Relaxed structures from a DFT study of these cases:
- an O vacancy with 2 N in place of 2 O beside it near the interface of amorphous Al2O3 on amorphous InGaZnO4
- an O vacancy near the interface of amorphous Al2O3 on amorphous InGaZnO4

They can include metastable forms and reference structures, such as a clean host or a free molecule. Learned potentials proposed many of the starting structures, and made any amorphous part.

A periodic cell (Al52Ga20In20N2O155Zn20), relaxed in r2SCAN:
269
Lattice="11 0 0 0 11 0 0 0 25.6374" pbc="T T T"
O 7.553 9.423 0.24
Ga 8.293 3.754 0.326
O 0.258 9.874 0.268
In 2.556 3.91 0.5
O 5.667 7.135 0.644
Zn 6.967 0.203 0.731
Zn 3.529 0.503 0.718
Ga 5.673 5.255 1.1
O 8.954 5.331 1.101
In 3.55 7.469 1.117
In 9.396 9.044 1.065
O 5.828 3.178 1.195
In 10.94 6.104 1.171
O 1.365 7.685 1.156
O 3.818 5.342 1.33
O 9.083 2.664 1.607
Zn 10.988 2.871 1.631
O 3.333 9.762 1.609
O 0.381 0.951 1.737
O 3.054 2.172 1.655
Zn 1.457 9.609 1.863
O 0.927 4.45 2.176
O 5.815 0.248 2.383
O 8.769 10.586 2.441
Ga 5.802 2.081 2.603
O 9.637 7.518 2.551
O 6.389 5.525 2.871
Zn 8.441 5.8 2.975
Ga 10.345 0.277 3.085
O 4.296 7.662 3.107
Ga 2.834 2.011 3.457
Zn 8.862 2.865 3.518
O 0.383 9.711 3.501
In 4.267 9.849 3.507
O 1.061 6.701 3.716
O 7.179 2.063 3.823
O 4.591 2.659 3.905
Zn 4.99 4.67 3.994
Ga 1.335 4.859 3.976
Ga 10.736 7.957 3.982
O 2.892 0.336 4.143
In 7.366 10.896 4.142
O 9.365 4.542 4.259
Zn 2.882 7.094 4.317
In 6.034 7.295 4.309
O 1.611 2.994 4.363
O 10.102 1.452 4.472
O 6.023 9.356 4.476
O 3.204 5.161 4.568
O 7.93 6.871 5.013
Zn 1.591 10.179 5.042
O 2.953 8.826 5.133
Ga 5.694 2.413 5.532
O 6.181 4.211 5.538
O 8.771 10.053 5.472
Zn 0.118 2.962 5.674
O 10.655 8.12 5.778
O 6.551 0.868 5.928
O 0.852 4.915 5.906
In 8.305 4.965 5.982
O 5.028 6.815 6.121
In 2.785 4.061 6.407
In 9.761 0.555 6.473
O 4.12 2.336 6.6
In 8.668 8.233 6.604
O 0.818 10.76 6.725
Zn 0.293 6.541 6.756
In 3.884 8.308 6.949
O 9.687 2.648 6.989
Zn 2.717 0.942 7.122
O 1.476 2.536 7.186
O 4.117 10.412 7.308
Zn 5.658 5.401 7.369
O 9.412 6.299 7.395
O 1.745 7.698 7.61
In 6.344 10.829 7.672
O 7.428 4.449 7.807
O 7.027 8.816 7.786
Ga 0.809 9.309 7.897
O 4.004 4.528 8.03
O 8.431 0.424 8.126
In 8.091 2.568 8.509
O 6.077 1.904 8.625
Ga 4.409 2.735 8.566
O 10.109 9.053 8.611
In 0.264 3.069 8.826
Zn 8.533 5.536 9.044
O 3.322 1.192 9.132
O 4.195 8.35 9.058
O 5.941 6.144 9.238
Ga 3.867 10.244 9.222
O 1.944 9.784 9.345
O 10.952 1.131 9.535
O 9.452 3.82 9.628
Zn 2.259 7.621 9.574
In 6.318 8.171 9.665
O 5.698 10.426 9.777
O 1.744 3.913 9.991
In 9.361 10.931 9.965
Zn 1.64 0.525 10.145
Ga 10.006 7.925 10.148
O 8.335 7.103 10.22
Ga 4.719 5.316 10.319
O 4.564 3.451 10.378
O 0.505 6.937 10.368
Zn 6.12 1.281 10.538
O 8.074 1.513 10.565
O 3.218 6.427 10.747
Ga 2.912 3.011 11.195
O 9.852 9.418 11.291
In 1.261 5.355 11.581
O 2.195 1.411 11.717
In 9.215 2.841 11.707
O 3.379 9.408 11.819
Ga 4.244 7.563 11.936
O 5.892 8.566 11.895
O 5.474 5.994 11.975
Zn 7.58 6.322 11.996
O 5.211 1.299 12.204
O 0.022 3.656 12.179
O 8.203 4.569 12.332
Zn 4.968 10.407 12.404
O 2.867 4.246 12.532
O 10.13 1.104 12.787
Ga 0.955 1.274 13.059
O 8.325 7.867 13.127
Ga 9.831 9.02 13.106
Ga 2.277 9.106 13.308
Zn 4.372 4.976 13.386
O 3.266 7.356 13.454
O 0.539 8.272 13.454
Ga 5.948 2.14 13.633
O 0.612 5.61 13.625
O 7.806 2.253 13.725
Ga 6.712 8.528 13.682
Al 0.093 3.98 13.937
O 5.93 3.952 13.949
O 1.512 10.742 13.902
Al 7.837 4.131 14.006
O 6.307 10.294 13.996
O 1.02 2.54 14.359
O 9.533 10 14.62
Al 0.63 6.956 14.681
In 9.312 1.147 14.814
O 9.525 3.808 14.796
O 7.562 5.683 14.877
O 5.735 7.706 15.071
O 3.138 9.245 15.065
O 5.299 1.512 15.28
O 4.196 5.738 15.312
Al 3.704 7.532 15.265
Al 6.195 0.022 15.605
Al 1.961 10.427 15.635
Al 5.94 5.631 15.688
O 2.022 6.787 15.718
O 10.187 7.198 15.655
O 3.143 3.43 15.839
Al 9.874 8.957 16.034
Al 1.513 2.561 16.087
Al 2.552 5.091 16.093
O 7.779 0.519 16.229
O 0.769 4.307 16.17
Al 8.568 6.453 16.187
O 2.253 0.989 16.286
Al 4.678 2.784 16.406
O 8.226 8.366 16.393
O 0.524 9.613 16.401
O 10.467 1.953 16.531
Al 10.034 3.766 16.633
O 5.83 4.114 16.657
O 5.536 9.807 16.695
Al 6.499 8.279 16.775
O 6.732 6.525 17.104
N 8.805 4.976 17.308
O 4.032 7.692 17.268
O 2.791 10.174 17.696
Al 4.264 9.337 17.823
Al 7.823 1.06 17.922
O 4.387 1.883 17.884
Al 7.103 4.283 17.913
O 2.628 5.226 17.878
O 1.635 2.558 18.041
Al 2.694 1.048 18.128
Al 1.068 9.561 18.116
O 7.469 2.66 18.205
Al 2.892 6.873 18.36
O 10.481 3.507 18.523
Al 10.891 1.753 18.581
Al 1.261 4.268 18.638
O 10.309 9.062 18.622
O 6.427 0.258 18.678
O 9.344 0.691 18.748
O 1.537 7.943 18.686
O 6.603 8.425 18.662
O 0.918 0.2 18.837
Al 7.297 6.798 18.913
O 0.259 5.746 18.992
Al 9.581 5.048 19.078
O 9.016 6.85 19.243
Al 10.774 7.433 19.297
Al 5.209 1.429 19.427
N 6.657 5.221 19.471
O 4.485 9.319 19.666
Al 9.476 10.208 19.68
Al 6.362 9.842 19.79
O 3.414 0.92 19.868
O 3.756 6.614 19.965
O 1.991 4.162 20.336
O 0.443 1.902 20.441
O 7.976 9.966 20.515
O 5.987 2.59 20.585
Al 0.914 0.199 20.737
Al 4.683 7.89 20.785
O 5.571 0.169 20.934
Al 6.087 4.344 20.889
O 9.676 4.704 20.87
O 2.054 9.8 20.892
O 0.046 7.512 21.05
Al 3.741 10.552 20.958
Al 3.012 5.409 21.063
O 10.399 10.365 21.127
O 6.234 8.439 21.416
Al 1.308 2.973 21.463
O 4.406 4.488 21.699
Al 0.009 5.767 21.741
Al 1.603 8.195 21.801
Al 6.6 1.48 21.896
O 1.817 6.262 22.037
O 3.529 8.237 22.068
Al 7.552 9.443 22.147
O 8.25 2.249 22.298
Al 8.845 4.161 22.353
O 7.135 4.766 22.357
O 2.66 2.42 22.541
O 0.941 0.47 22.571
O 0.401 3.97 22.584
O 3.831 10.92 22.797
Al 10.564 10.222 22.908
Al 4.144 3.261 22.962
O 9.042 9.009 23.016
O 6.936 10.93 23.017
O 9.763 5.894 23.06
O 5.594 2.26 23.188
Al 2.418 0.816 23.343
O 0.749 8.855 23.311
O 4.988 6.376 23.577
Al 6.545 5.704 23.739
Al 4.104 7.838 23.673
Al 9.262 7.398 23.777
Al 5.307 10.776 23.791
Al 8.737 1.731 23.929
O 9.974 0.488 24.243
O 9.309 3.526 24.212
O 7.55 7.119 24.194
O 5.325 9.053 24.25
Al 0.1 3.919 24.299
O 4.065 3.414 24.717
O 2.794 7.978 24.795
O 2.129 0.483 25.004
Al 1.021 8.363 25.041
Al 5.707 2.56 25.07
O 6.685 4.578 25.137
O 7.499 1.904 25.207
O 0.991 5.125 25.198
O 10.255 7.615 25.235
Al 6.537 8.177 25.215
O 5.193 0.734 25.293
O 0.58 2.552 25.318
Al 0.423 0.712 25.525

A periodic cell (Al52Ga20In20N2O155Zn20), relaxed in r2SCAN:
269
Lattice="11 0 0 0 11 0 0 0 25.6374" pbc="T T T"
O 7.612 9.402 0.207
O 0.267 9.829 0.329
Ga 8.312 3.749 0.377
In 2.623 3.902 0.511
Zn 6.953 0.137 0.743
Zn 3.557 0.467 0.732
O 5.754 7.162 0.69
Ga 5.731 5.272 1.115
O 9.01 5.324 1.109
In 10.99 6.073 1.078
In 3.622 7.476 1.1
O 1.415 7.639 1.116
In 9.418 9.005 1.075
O 5.899 3.155 1.234
O 3.876 5.353 1.322
O 3.09 2.144 1.647
O 9.127 2.654 1.635
Zn 0.032 2.844 1.65
O 3.369 9.724 1.62
O 0.407 0.928 1.781
Zn 1.502 9.536 1.891
O 0.988 4.442 2.114
O 5.836 0.207 2.389
O 9.704 7.478 2.525
O 8.82 10.517 2.518
Ga 5.858 2.034 2.619
O 6.45 5.505 2.888
Zn 8.508 5.771 2.984
Ga 10.393 0.238 3.145
O 4.367 7.648 3.108
Ga 2.883 1.976 3.449
Zn 8.9 2.804 3.55
O 0.436 9.667 3.513
In 4.342 9.827 3.513
O 1.148 6.68 3.682
O 7.218 2.001 3.857
O 4.636 2.623 3.907
Ga 1.391 4.838 3.927
Zn 5.055 4.632 3.995
Ga 10.8 7.901 3.962
O 2.947 0.305 4.145
In 7.462 10.867 4.24
O 1.627 2.968 4.3
O 9.395 4.495 4.268
Zn 2.96 7.064 4.319
In 6.101 7.278 4.318
O 10.127 1.402 4.542
O 3.255 5.121 4.536
O 6.097 9.338 4.498
O 7.991 6.856 5.033
Zn 1.651 10.127 5.029
O 3.028 8.794 5.141
Ga 5.72 2.366 5.547
Zn 0.114 2.918 5.617
O 6.216 4.164 5.555
O 8.838 10.075 5.629
O 10.71 8.06 5.748
O 0.873 4.877 5.848
O 6.595 0.847 5.992
In 8.332 4.941 5.987
O 5.068 6.771 6.115
In 2.796 4.024 6.352
O 4.114 2.298 6.567
In 9.847 0.523 6.699
Zn 0.339 6.491 6.732
In 8.75 8.213 6.662
O 0.913 10.714 6.719
O 9.694 2.654 7.024
In 3.95 8.271 6.963
Zn 2.731 0.887 7.083
O 1.484 2.517 7.136
O 4.166 10.367 7.339
Zn 5.66 5.358 7.374
O 9.466 6.229 7.391
O 1.815 7.626 7.591
In 6.389 10.806 7.739
O 7.438 4.45 7.823
O 7.03 8.778 7.797
Ga 0.861 9.234 7.856
O 3.977 4.498 8.01
O 8.435 0.415 8.311
O 10.146 8.893 8.441
In 8.057 2.573 8.521
Ga 4.36 2.711 8.532
O 6.031 1.91 8.6
In 0.248 3.074 8.742
Zn 8.561 5.528 9.035
O 3.3 1.171 9.09
O 4.207 8.305 9.091
Ga 3.855 10.195 9.24
O 10.951 1.056 9.254
O 5.917 6.105 9.251
O 1.939 9.738 9.338
Zn 2.233 7.546 9.562
O 9.488 3.841 9.656
In 6.322 8.138 9.658
O 5.661 10.432 9.849
Zn 1.611 0.543 10.023
O 1.638 3.917 10.033
Ga 9.985 7.924 10.039
O 8.313 7.085 10.206
In 9.378 0.198 10.291
Ga 4.689 5.303 10.322
O 4.502 3.438 10.381
O 0.46 6.906 10.361
Zn 6.011 1.369 10.518
O 7.928 1.734 10.586
O 3.177 6.381 10.768
Ga 2.856 3.038 11.196
O 9.764 9.379 11.188
O 2.145 1.418 11.631
In 1.14 5.316 11.618
In 9.172 2.991 11.691
O 3.374 9.409 11.76
Ga 4.2 7.547 11.923
O 5.871 8.532 11.918
O 5.427 5.973 11.999
Zn 7.555 6.386 11.995
O 10.072 0.974 12.244
O 5.166 1.288 12.219
Zn 4.992 10.39 12.284
O 0.041 3.499 12.378
O 8.235 4.679 12.425
O 2.768 4.216 12.601
Ga 0.793 1.338 12.858
Ga 9.794 9.06 13.002
O 8.291 7.915 13.154
Ga 2.241 9.174 13.233
Zn 4.342 4.92 13.379
O 3.193 7.419 13.431
O 0.504 8.331 13.365
O 0.307 5.643 13.546
Ga 5.978 2.082 13.62
O 7.851 2.241 13.663
Ga 6.665 8.558 13.697
O 1.451 10.814 13.773
O 5.911 3.895 13.91
Al 7.751 4.16 14.042
O 6.277 10.321 14.018
Al 10.979 3.993 14.154
O 0.47 2.197 14.463
O 9.538 10.139 14.48
Al 0.549 6.999 14.563
In 9.368 1.258 14.828
O 7.476 5.729 14.905
O 9.332 3.787 14.971
O 5.653 7.743 15.087
O 3.001 9.291 15.07
Al 3.564 7.564 15.238
O 5.34 1.556 15.318
O 4.1 5.763 15.289
O 10.134 7.334 15.541
Al 1.816 10.518 15.511
Al 6.205 0.051 15.626
O 1.912 6.786 15.626
Al 5.838 5.788 15.694
O 3.058 3.416 15.822
O 0.749 4.286 15.829
Al 9.802 9.078 15.892
Al 2.418 5.084 16.037
Al 1.343 2.548 16.115
Al 8.567 6.575 16.099
O 7.831 0.5 16.215
O 2.178 1.007 16.301
O 8.167 8.458 16.28
Al 4.626 2.843 16.379
O 0.407 9.742 16.379
O 5.756 4.21 16.637
O 10.434 2.012 16.717
O 5.478 9.867 16.727
Al 9.594 3.681 16.84
Al 6.472 8.359 16.769
O 6.649 6.615 17.112
O 3.886 7.72 17.256
N 8.855 5.305 17.396
O 7.947 2.94 17.571
Al 7.887 1.231 17.833
Al 7.09 4.519 17.783
Al 4.164 9.364 17.794
O 2.709 10.214 17.797
O 4.364 1.98 17.896
O 2.302 5.305 17.864
Al 2.661 1.101 18.137
O 1.603 2.626 18.059
Al 0.962 9.629 18.094
Al 2.767 6.909 18.373
O 10.5 3.701 18.537
O 6.478 0.513 18.623
Al 10.873 1.855 18.608
O 1.33 7.913 18.595
O 6.689 8.553 18.615
O 10.222 9.184 18.69
O 9.285 0.895 18.846
O 0.845 0.266 18.85
Al 1.24 4.248 18.858
Al 7.316 6.904 18.922
Al 9.468 5.12 19.218
N 6.603 5.319 19.375
Al 10.687 7.599 19.446
Al 5.182 1.553 19.466
O 8.996 6.939 19.492
O 4.529 9.385 19.616
Al 6.375 10.007 19.677
Al 9.446 10.385 19.719
O 0.138 5.71 19.797
O 3.395 1.033 19.889
O 3.688 6.687 19.939
O 0.47 2.014 20.412
O 2.091 4.155 20.444
O 6.256 2.624 20.51
O 7.936 10.084 20.5
O 8.823 4.207 20.62
Al 0.917 0.294 20.733
Al 4.723 7.93 20.728
Al 6.956 4.274 20.752
O 5.558 0.256 20.868
O 2.096 9.914 20.883
Al 3.77 10.64 20.951
Al 3.123 5.436 21.139
O 0.169 7.847 21.125
O 10.379 10.517 21.153
O 6.282 8.394 21.377
Al 1.318 2.983 21.548
Al 0.217 6.094 21.613
Al 6.682 1.492 21.913
O 4.397 4.566 21.872
Al 1.729 8.388 21.863
O 1.909 6.373 22.068
O 3.614 8.329 22.053
Al 7.552 9.439 22.102
O 8.329 2.164 22.389
Al 9.05 4.089 22.392
O 0.104 3.871 22.494
O 7.284 4.712 22.481
O 0.958 0.598 22.551
O 2.623 2.519 22.695
O 9.795 5.981 22.695
O 3.843 10.986 22.787
Al 10.577 10.289 22.915
Al 4.197 3.306 23.004
O 9.069 9.026 22.952
O 6.917 10.904 22.964
O 5.611 2.217 23.181
O 0.843 9.018 23.348
Al 2.428 0.856 23.386
Al 6.591 5.674 23.75
O 5.08 6.457 23.692
Al 9.305 7.393 23.659
Al 4.167 7.888 23.671
Al 5.324 10.82 23.781
Al 8.785 1.717 24.017
O 7.636 7.087 24.177
O 10.017 0.463 24.297
O 9.351 3.538 24.298
Al 0.152 3.81 24.29
O 5.373 9.096 24.256
O 4.142 3.394 24.77
O 2.839 8.007 24.772
O 2.144 0.4 25.021
Al 1.067 8.382 25.035
Al 5.75 2.54 25.104
O 1.053 5.054 25.103
O 10.335 7.564 25.11
O 7.524 1.869 25.248
O 6.723 4.582 25.184
Al 6.586 8.149 25.173
O 5.215 0.725 25.311
O 0.63 2.481 25.326
Al 0.456 0.657 25.584

A periodic cell (Al52Ga20In20N2O155Zn20), relaxed in r2SCAN:
269
Lattice="11 0 0 0 11 0 0 0 25.6374" pbc="T T T"
O 7.619 9.48 0.206
Ga 8.345 3.762 0.329
O 0.253 9.879 0.266
In 2.585 3.963 0.517
Zn 6.96 0.215 0.734
Zn 3.54 0.523 0.716
O 5.775 7.22 0.732
In 9.426 9.045 1.043
Ga 5.714 5.314 1.145
O 9.03 5.332 1.098
In 10.986 6.116 1.055
In 3.624 7.533 1.082
O 1.404 7.692 1.096
O 5.836 3.183 1.245
O 3.857 5.41 1.332
O 3.051 2.186 1.646
O 9.107 2.671 1.632
Zn 0.011 2.882 1.602
O 3.355 9.787 1.623
O 0.388 0.959 1.736
Zn 1.479 9.601 1.841
O 0.974 4.47 2.111
O 5.842 0.237 2.393
O 9.685 7.518 2.505
O 8.811 10.548 2.516
Ga 5.839 2.064 2.623
O 6.438 5.537 2.91
Zn 8.504 5.791 2.953
Ga 10.383 0.285 3.114
O 4.348 7.693 3.107
Ga 2.867 2.004 3.446
Zn 8.887 2.832 3.54
O 0.426 9.705 3.487
In 4.32 9.867 3.513
O 1.117 6.698 3.679
O 7.196 2.041 3.87
O 4.619 2.648 3.916
Ga 1.368 4.857 3.929
Ga 10.781 7.94 3.941
Zn 5.029 4.661 4.004
O 2.935 0.344 4.178
In 7.449 10.894 4.227
O 1.618 2.993 4.311
O 9.374 4.526 4.261
Zn 2.929 7.096 4.287
In 6.086 7.318 4.309
O 10.114 1.423 4.535
O 3.233 5.154 4.55
O 6.068 9.38 4.517
O 7.977 6.898 5.028
Zn 1.619 10.151 5.017
O 2.997 8.818 5.138
Ga 5.734 2.388 5.537
Zn 0.112 2.915 5.625
O 6.197 4.195 5.558
O 8.808 10.086 5.63
O 10.704 8.091 5.735
O 0.857 4.882 5.858
O 6.639 0.891 6.018
In 8.297 4.979 5.965
O 5.078 6.79 6.12
In 2.788 4.037 6.361
O 4.128 2.315 6.573
In 9.821 0.521 6.693
Zn 0.325 6.508 6.709
In 8.739 8.226 6.653
O 0.894 10.727 6.727
In 3.936 8.282 6.939
Zn 2.744 0.893 7.053
O 1.489 2.514 7.142
O 9.712 2.633 7.05
O 4.191 10.377 7.327
Zn 5.652 5.366 7.375
O 9.449 6.249 7.375
O 1.808 7.628 7.582
In 6.405 10.814 7.744
O 7.433 4.447 7.811
O 7.033 8.789 7.809
Ga 0.851 9.231 7.841
O 3.979 4.501 8.03
O 8.444 0.416 8.353
O 10.141 8.902 8.447
In 8.056 2.571 8.523
Ga 4.363 2.701 8.526
O 6.035 1.894 8.627
In 0.245 3.067 8.752
Zn 8.555 5.536 9.011
O 3.303 1.157 9.08
O 4.203 8.304 9.068
Ga 3.865 10.2 9.219
O 5.912 6.089 9.277
O 1.946 9.732 9.322
O 10.93 1.084 9.366
O 9.467 3.854 9.645
Zn 2.242 7.574 9.559
In 6.304 8.13 9.648
O 5.653 10.413 9.889
Zn 1.618 0.528 10.004
O 1.681 3.893 9.999
Ga 9.974 7.931 10.034
O 8.305 7.078 10.207
Ga 4.663 5.265 10.315
In 9.358 0.211 10.368
O 4.511 3.394 10.385
O 0.459 6.925 10.351
Zn 5.994 1.387 10.546
O 7.925 1.747 10.634
O 3.167 6.374 10.76
Ga 2.853 2.995 11.197
O 9.709 9.364 11.224
O 2.155 1.366 11.63
In 1.186 5.322 11.563
In 9.16 3.043 11.688
O 3.389 9.337 11.779
Zn 7.478 6.356 11.941
O 5.401 5.912 12.009
Ga 4.203 7.489 11.957
O 5.893 8.457 11.968
O 5.159 1.224 12.247
O 0.017 3.58 12.263
Zn 5.033 10.319 12.256
O 10.061 1.006 12.406
O 8.161 4.68 12.488
O 2.796 4.197 12.573
Ga 0.851 1.235 12.896
Ga 9.778 8.954 13.021
O 8.284 7.785 13.226
O 0.527 8.288 13.318
Ga 2.271 9.134 13.252
Zn 4.339 4.873 13.435
O 3.217 7.359 13.483
O 0.482 5.603 13.555
Ga 5.925 2.019 13.669
O 7.792 2.189 13.72
Ga 6.673 8.483 13.766
O 1.468 10.745 13.83
O 5.878 3.829 13.972
Al 0.074 3.958 14.05
Al 7.731 4.058 14.073
O 6.245 10.231 14.064
O 0.778 2.319 14.351
Al 0.615 6.986 14.533
O 9.517 10.062 14.469
In 9.332 1.192 14.794
O 9.432 3.732 14.835
O 3.04 9.238 15.077
O 5.763 7.623 15.222
O 7.449 5.44 15.279
Al 3.534 7.52 15.308
O 5.345 1.499 15.387
O 4.071 5.733 15.352
O 10.186 7.323 15.473
Al 1.872 10.451 15.576
O 1.893 6.761 15.681
Al 6.192 10.969 15.673
O 3.06 3.413 15.811
O 0.683 4.242 15.909
Al 5.734 5.845 15.914
Al 9.82 9.056 15.899
Al 1.427 2.482 16.064
Al 2.381 5.053 16.079
Al 8.713 6.56 16.129
O 7.847 0.351 16.219
O 2.278 0.961 16.284
O 8.223 8.337 16.307
Al 4.603 2.806 16.419
O 0.407 9.718 16.376
O 10.57 1.918 16.57
Al 9.942 3.687 16.683
O 5.694 4.196 16.792
O 5.503 9.772 16.778
Al 6.583 8.32 16.929
Al 7.408 4.449 17.133
O 8.077 2.858 17.208
N 9.059 5.246 17.337
O 3.867 7.657 17.279
O 6.664 6.52 17.401
Al 7.899 1.218 17.778
Al 4.176 9.299 17.849
O 2.693 10.116 17.75
O 4.31 1.949 17.916
O 2.291 5.249 17.87
O 1.635 2.565 18.033
Al 2.662 1.024 18.139
Al 0.927 9.572 18.096
Al 2.675 6.881 18.373
O 10.542 3.611 18.494
O 1.216 7.847 18.509
Al 10.924 1.807 18.566
O 6.491 0.611 18.651
O 6.893 8.688 18.674
O 10.186 9.171 18.707
O 0.872 0.223 18.815
O 9.328 0.912 18.76
Al 1.273 4.175 18.88
Al 9.526 5.046 19.18
Al 7.256 7.015 19.195
O 8.992 6.852 19.413
Al 5.13 1.596 19.48
Al 10.652 7.557 19.462
O 4.6 9.355 19.612
Al 9.473 10.434 19.707
O 0.162 5.614 19.809
Al 6.402 10.054 19.802
O 3.349 0.924 19.891
O 3.407 6.755 19.961
N 6.047 6.282 20.266
O 0.514 1.987 20.381
O 2.163 4.097 20.436
O 5.993 2.875 20.499
O 8.654 4.323 20.487
O 7.991 10.323 20.562
Al 1.015 0.261 20.695
Al 4.938 7.706 20.719
O 5.559 0.403 20.881
O 2.118 9.819 20.858
Al 3.81 10.508 20.944
Al 6.084 4.658 21.025
Al 3.028 5.49 21.129
O 0.164 7.744 21.131
O 10.462 10.501 21.109
O 6.249 8.816 21.42
Al 1.34 2.956 21.54
Al 0.177 5.95 21.664
O 4.386 4.619 21.848
Al 1.762 8.285 21.827
Al 6.598 1.664 21.856
O 3.687 8.24 22.01
Al 8.751 4.146 22.218
O 1.863 6.32 22.168
Al 7.607 9.655 22.151
O 8.257 2.282 22.299
O 0.219 4.001 22.43
O 1.021 0.603 22.506
O 7.079 4.734 22.542
O 2.655 2.524 22.69
O 9.676 5.969 22.67
O 3.877 10.948 22.778
Al 10.631 10.301 22.87
O 6.973 0.097 23.038
Al 4.156 3.367 23.047
O 9.094 9.09 22.953
O 5.58 2.328 23.191
O 0.875 9.014 23.303
Al 2.477 0.847 23.359
Al 9.293 7.427 23.62
Al 4.188 7.941 23.657
O 5.056 6.478 23.779
Al 5.357 10.858 23.78
Al 8.715 1.739 23.918
Al 6.587 5.751 23.856
O 10.01 0.528 24.2
O 9.31 3.561 24.221
Al 0.097 3.875 24.219
O 7.639 7.153 24.215
O 5.398 9.144 24.27
O 4.119 3.482 24.793
O 2.859 8.078 24.77
O 2.137 0.459 24.999
Al 1.071 8.412 24.995
Al 5.729 2.601 25.117
O 1.012 5.091 25.09
O 10.335 7.594 25.075
O 7.514 1.94 25.229
Al 6.592 8.215 25.208
O 5.201 0.786 25.299
O 0.587 2.541 25.279
O 6.729 4.633 25.25
Al 0.432 0.719 25.519
